Relaxed point defects in V5N6 (P63/mcm)

Each is one defect in a periodic cell, named by the atoms that it adds and removes. Nearby atoms may have rearranged, and its site needn't be the most stable one. Unless it was free, the lattice is the bulk crystal's, which may come from another functional.

One interstitial Li atom (LiN36V30, net moment 7 μB), relaxed in r2SCAN with the lattice free:
67
Lattice="-7.2686 -4.1965 0 7.2686 -4.1965 0 0 0 9.6665" pbc="T T T"
V -0.005 -5.605 0.04
V -2.423 -1.408 0.04
V 2.421 -1.404 0.04
N -0.828 -6.973 1.198
N -3.249 -5.631 1.192
N 1.597 -5.635 1.191
N -5.621 -4.203 1.198
N -0.778 -4.204 1.192
N 4.072 -4.202 1.191
N -3.248 -2.778 1.192
N 1.593 -2.775 1.191
N -0.826 -1.437 1.198
V 0.79 -7.039 2.412
V -1.647 -5.564 2.415
V 3.206 -5.569 2.395
V -3.992 -4.198 2.415
V 0.846 -4.202 2.395
V 5.691 -4.199 2.412
V -1.636 -2.851 2.415
V 3.21 -2.842 2.395
V 0.781 -1.374 2.412
N -0.83 -6.976 3.633
N -3.247 -5.634 3.631
N 1.598 -5.633 3.635
N -5.623 -4.2 3.633
N -0.776 -4.201 3.631
N 4.069 -4.202 3.635
N -3.252 -2.777 3.631
N 1.595 -2.778 3.635
N -0.822 -1.437 3.633
V -4.832 -5.568 4.778
V -0.041 -5.607 4.778
Li 2.421 -4.204 4.832
V -2.402 -1.438 4.778
V -2.386 -6.998 4.886
V -4.864 -2.841 4.887
V -0.025 -2.774 4.887
N 0.82 -6.971 6.034
N -1.597 -5.629 6.032
N 3.247 -5.631 6.029
N -4.072 -4.209 6.032
N 0.772 -4.206 6.029
N 5.617 -4.207 6.034
N -1.605 -2.775 6.032
N 3.243 -2.776 6.029
N 0.825 -1.435 6.034
V -0.78 -7.041 7.249
V -5.704 -4.211 7.249
V -0.791 -1.361 7.249
V -3.217 -5.566 7.252
V 1.631 -5.567 7.269
V -0.85 -4.209 7.252
V 3.995 -4.207 7.269
V -3.208 -2.838 7.252
V 1.636 -2.839 7.269
N 0.821 -6.975 8.473
N -1.599 -5.632 8.467
N 3.248 -5.633 8.473
N -4.074 -4.206 8.467
N 0.769 -4.206 8.473
N 5.619 -4.204 8.473
N -1.601 -2.775 8.467
N 3.245 -2.773 8.473
N 0.821 -1.434 8.473
V -4.848 -2.808 9.624
V -0.005 -2.804 9.624
V 4.846 -2.804 9.624
